Relaxed crystal structures

YPt2Sn2 (P21/m), relaxed in r2SCAN:
{"group": "P2_1/m", "cell": {"a": 4.57, "b": 4.515, "c": 10.601, "beta": 91.59}, "sites": [["Y", "2e", 0.2197, 0.25, 0.2362], ["Pt", "2e", 0.2522, 0.25, 0.6315], ["Pt", "2e", 0.808, 0.25, 0.0034], ["Sn", "2e", 0.3024, 0.25, 0.874], ["Sn", "2e", 0.746, 0.25, 0.5013]]}

ScPt2Sn2 (P21/m), relaxed in r2SCAN:
{"group": "P2_1/m", "cell": {"a": 4.477, "b": 4.61, "c": 10.891, "beta": 113.37}, "sites": [["Sc", "2e", 0.4511, 0.25, 0.1761], ["Pt", "2e", 0.4034, 0.25, 0.6613], ["Pt", "2e", 0.8283, 0.25, 0.0346], ["Sn", "2e", 0.0669, 0.25, 0.8245], ["Sn", "2e", 0.74, 0.25, 0.4928]]}

YPt2Sn2 (P21/m), relaxed in r2SCAN:
{"group": "P2_1/m", "cell": {"a": 4.717, "b": 4.636, "c": 11.002, "beta": 110.46}, "sites": [["Y", "2e", 0.4922, 0.25, 0.1773], ["Pt", "2e", 0.3821, 0.25, 0.6513], ["Pt", "2e", 0.8949, 0.25, 0.0453], ["Sn", "2e", 0.011, 0.25, 0.8091], ["Sn", "2e", 0.752, 0.25, 0.5]]}

LaPt2Sn2 (P21/m), relaxed in r2SCAN:
{"group": "P2_1/m", "cell": {"a": 4.699, "b": 4.646, "c": 10.446, "beta": 92.13}, "sites": [["La", "2e", 0.2316, 0.25, 0.2445], ["Pt", "2e", 0.2606, 0.25, 0.6268], ["Pt", "2e", 0.8121, 0.25, 0.004], ["Sn", "2e", 0.3004, 0.25, 0.8786], ["Sn", "2e", 0.7505, 0.25, 0.5004]]}

ThPt2Sn2 (P21/m), relaxed in r2SCAN:
{"group": "P2_1/m", "cell": {"a": 4.677, "b": 4.589, "c": 10.413, "beta": 90.37}, "sites": [["Th", "2e", 0.2133, 0.25, 0.232], ["Pt", "2e", 0.2412, 0.25, 0.6277], ["Pt", "2e", 0.8112, 0.25, 0.0038], ["Sn", "2e", 0.3128, 0.25, 0.8752], ["Sn", "2e", 0.7423, 0.25, 0.5023]]}

AcPt2Sn2 (P21/m), relaxed in r2SCAN:
{"group": "P2_1/m", "cell": {"a": 4.765, "b": 4.698, "c": 10.547, "beta": 92}, "sites": [["Ac", "2e", 0.235, 0.25, 0.2446], ["Pt", "2e", 0.2613, 0.25, 0.6268], ["Pt", "2e", 0.8083, 0.25, 0.0018], ["Sn", "2e", 0.2957, 0.25, 0.8809], ["Sn", "2e", 0.7519, 0.25, 0.5004]]}

LaPt2Sn2 (P21/m), relaxed in r2SCAN:
{"group": "P2_1/m", "cell": {"a": 4.999, "b": 4.7, "c": 11.026, "beta": 110.83}, "sites": [["La", "2e", 0.5124, 0.25, 0.1756], ["Pt", "2e", 0.367, 0.25, 0.6391], ["Pt", "2e", 0.9228, 0.25, 0.0531], ["Sn", "2e", 0.978, 0.25, 0.8044], ["Sn", "2e", 0.7601, 0.25, 0.5074]]}

LaPt2Sn2 (C2/m), relaxed in r2SCAN:
{"group": "I2/m", "cell": {"a": 4.862, "b": 4.669, "c": 10.266, "beta": 86.48}, "sites": [["La", "2a", 0, 0, 0], ["Pt", "4i", 0.5787, 0, 0.2416], ["Sn", "4i", 0.0648, 0, 0.3595]]}
